Relaxed point defects in Y2BeO4 (Pnma)

Each is one defect in a periodic cell, named by the atoms that it adds and removes. Nearby atoms may have rearranged, and its site needn't be the most stable one. Unless it was free, the lattice is the bulk crystal's, which may come from another functional.

One interstitial K atom (Be12KO48Y24, charge +1), loosely relaxed in r2SCAN:
85
Lattice="0 0 9.8832 10.4015 0 0 0 10.606 0" pbc="T T T"
O 2.552 4.469 0.065
O 2.555 7.928 0.065
O 2.457 0.9 0.313
Y 3.929 2.752 0.675
Y 3.929 9.649 0.683
Y 3.982 6.196 0.877
O 5.346 4.396 1.099
O 5.339 7.999 1.105
Y 0.422 0.889 1.237
O 5.154 0.899 1.243
Be 8.284 2.744 1.191
Be 8.376 6.197 1.204
Be 8.276 9.65 1.194
O 9.852 2.795 1.314
O 9.841 9.598 1.334
O 9.914 6.195 1.451
Y 0.979 7.911 1.748
Y 0.984 4.487 1.752
O 2.276 6.203 2.378
O 7.489 2.638 2.504
O 2.739 3.315 2.507
O 7.499 6.198 2.486
O 2.711 9.109 2.499
O 7.48 9.755 2.504
K 2.835 0.906 3.122
Y 6.157 4.444 3.167
Y 6.154 7.951 3.172
Y 6.161 0.894 3.258
O 4.697 6.195 3.424
O 0.18 0.899 3.542
Be 3.146 6.194 3.655
O 0.12 4.4 3.792
O 0.12 7.99 3.791
Be 3.391 3.132 3.865
Be 3.378 9.275 3.854
O 4.898 2.731 4.003
Y 9.186 6.198 4.021
O 4.887 9.669 3.979
Y 9.18 9.73 4.039
Y 9.176 2.663 4.051
O 7.8 4.429 4.743
O 7.802 7.967 4.742
O 7.833 0.892 4.78
O 2.556 2.693 5.095
O 2.572 6.196 5.072
O 2.556 9.702 5.096
Y 1.219 0.893 5.763
Y 1.175 4.431 5.819
Y 1.174 7.964 5.814
O 10.214 6.198 6.024
O 10.238 9.809 6.048
O 10.24 2.584 6.054
Be 7.241 0.893 6.196
Be 7.234 4.445 6.162
Be 7.232 7.95 6.161
O 5.71 0.892 6.475
O 5.712 4.473 6.466
O 5.707 7.925 6.457
Y 4.312 2.685 6.565
Y 4.308 9.711 6.572
Y 4.237 6.197 6.672
O 2.918 4.426 7.284
O 2.915 7.967 7.284
O 2.754 0.893 7.409
O 8.117 4.428 7.437
O 8.111 7.964 7.437
O 8.104 0.895 7.477
Y 9.41 2.69 8.111
Y 9.461 6.197 8.094
Y 9.408 9.705 8.102
O 0.485 4.424 8.257
O 0.483 7.971 8.261
Be 2.015 4.453 8.533
Be 2.014 7.943 8.535
Be 1.934 0.895 8.708
O 5.042 2.661 8.667
O 5.038 9.734 8.672
O 0.347 0.89 8.75
O 5.012 6.199 8.751
Y 6.39 4.456 8.936
Y 6.386 7.941 8.941
Y 6.379 0.894 8.969
O 7.719 2.664 9.669
O 7.793 6.199 9.669
O 7.721 9.731 9.668

One interstitial K atom (Be12KO48Y24, charge -1), loosely relaxed in r2SCAN:
85
Lattice="0 0 9.8832 10.4015 0 0 0 10.606 0" pbc="T T T"
O 2.406 0.885 0.147
O 2.556 4.462 0.116
O 2.556 7.914 0.117
K 9.835 0.885 0.446
Y 3.928 2.695 0.651
Y 3.927 9.679 0.652
Y 3.973 6.19 0.911
O 5.206 0.884 1.101
O 5.296 4.369 1.116
O 10 6.189 1.102
O 5.298 8.007 1.114
Be 8.432 6.187 1.188
Be 8.215 2.865 1.272
Be 8.217 9.512 1.272
O 9.712 3.003 1.666
O 9.714 9.375 1.666
Y 0.941 4.465 1.781
Y 0.942 7.913 1.78
Y 1.678 0.885 2.354
O 2.535 2.898 2.446
O 2.284 6.188 2.426
O 2.535 9.478 2.446
O 7.316 2.649 2.496
O 7.611 6.187 2.503
O 7.316 9.725 2.496
Y 6.105 4.42 3.2
Y 6.103 7.957 3.199
Y 5.931 0.883 3.269
O 4.697 6.187 3.401
O 0.079 0.886 3.736
Be 3.164 6.187 3.694
Be 3.318 2.415 3.821
O 0.116 4.516 3.824
O 0.116 7.859 3.825
Be 3.317 9.96 3.821
Y 9.129 2.679 3.941
Y 9.128 9.697 3.94
O 4.868 2.785 4.046
O 4.867 9.592 4.046
Y 9.126 6.187 4.215
O 7.759 0.885 4.702
O 7.748 4.415 4.781
O 7.749 7.961 4.779
O 2.609 6.186 5.112
O 2.512 2.713 5.154
O 2.512 9.661 5.154
Y 1.252 0.884 5.775
Y 1.209 4.425 5.791
Y 1.21 7.951 5.793
O 10.193 2.667 5.924
O 10.193 9.708 5.923
Be 7.226 0.884 6.123
Be 7.214 4.467 6.203
O 10.241 6.187 6.16
Be 7.214 7.909 6.2
O 5.72 0.884 6.446
Y 4.309 2.668 6.51
O 5.713 4.497 6.536
O 5.713 7.878 6.534
Y 4.308 9.705 6.51
Y 4.223 6.19 6.734
O 2.982 0.885 7.323
O 2.921 4.417 7.338
O 2.922 7.959 7.339
O 8.099 0.884 7.417
O 8.122 4.476 7.457
O 8.121 7.9 7.455
Y 9.407 2.707 7.889
Y 9.408 9.665 7.889
O 0.512 0.884 8.082
O 0.489 4.343 8.307
Y 9.533 6.191 8.266
O 0.489 8.032 8.307
Be 2.012 0.884 8.523
Be 2.018 4.412 8.579
Be 2.018 7.964 8.58
O 5.077 2.656 8.655
O 5.076 9.72 8.656
O 5.011 6.187 8.8
Y 6.387 0.884 8.944
Y 6.39 4.44 8.959
Y 6.391 7.936 8.957
O 7.826 2.654 9.679
O 7.738 6.187 9.693
O 7.827 9.722 9.679

One interstitial K atom (Be12KO48Y24, atomic moments summing to 0.6 μB), relaxed in r2SCAN:
85
Lattice="0 0 9.8832 10.4015 0 0 0 10.606 0" pbc="T T T"
O 2.552 4.455 0.112
O 2.552 7.921 0.112
O 2.374 0.885 0.172
K 9.848 0.885 0.459
Y 3.927 2.7 0.624
Y 3.926 9.675 0.625
Y 3.971 6.188 0.898
O 5.173 0.884 1.144
O 5.295 4.366 1.114
O 9.982 6.188 1.135
O 5.294 8.009 1.115
Be 8.414 6.188 1.19
Be 8.23 2.861 1.277
Be 8.23 9.514 1.277
O 9.726 2.994 1.68
O 9.726 9.382 1.679
Y 0.935 4.475 1.766
Y 0.936 7.901 1.766
Y 1.684 0.886 2.374
O 2.289 6.188 2.416
O 7.331 2.646 2.503
O 2.563 2.892 2.453
O 7.587 6.187 2.501
O 2.563 9.485 2.453
O 7.33 9.729 2.503
Y 6.113 4.424 3.19
Y 6.113 7.951 3.19
Y 6.009 0.885 3.262
O 4.699 6.188 3.402
Be 3.163 6.188 3.687
O 0.107 0.885 3.761
Be 3.316 2.663 3.819
O 0.135 4.511 3.824
O 0.134 7.863 3.824
Be 3.315 9.714 3.819
Y 9.148 2.691 3.955
O 4.857 2.755 4.013
O 4.857 9.622 4.011
Y 9.149 9.685 3.955
Y 9.135 6.187 4.195
O 7.785 0.885 4.707
O 7.755 4.418 4.771
O 7.755 7.958 4.771
O 2.504 2.657 5.129
O 2.609 6.187 5.106
O 2.504 9.717 5.13
Y 1.192 0.885 5.842
Y 1.205 4.429 5.796
Y 1.205 7.946 5.796
O 10.193 2.677 5.946
O 10.194 9.699 5.945
Be 7.23 0.885 6.124
O 10.245 6.187 6.145
Be 7.209 4.466 6.19
Be 7.21 7.909 6.19
O 5.716 0.885 6.418
Y 4.311 2.661 6.522
O 5.703 4.491 6.51
O 5.703 7.884 6.509
Y 4.311 9.715 6.523
Y 4.222 6.188 6.727
O 2.966 0.885 7.347
O 2.916 4.4 7.327
O 2.916 7.975 7.327
O 8.089 0.885 7.426
O 8.11 4.478 7.45
O 8.11 7.897 7.451
Y 9.389 2.721 7.908
Y 9.39 9.654 7.908
O 0.495 0.885 8.084
O 0.483 4.351 8.304
Y 9.523 6.187 8.251
O 0.483 8.024 8.304
Be 1.991 0.885 8.543
Be 2.013 4.41 8.573
Be 2.013 7.966 8.573
O 5.09 2.647 8.651
O 5.091 9.729 8.651
O 5.011 6.187 8.788
Y 6.399 0.886 8.964
Y 6.392 4.444 8.955
Y 6.391 7.931 8.955
O 7.827 2.655 9.69
O 7.735 6.188 9.692
O 7.826 9.72 9.689
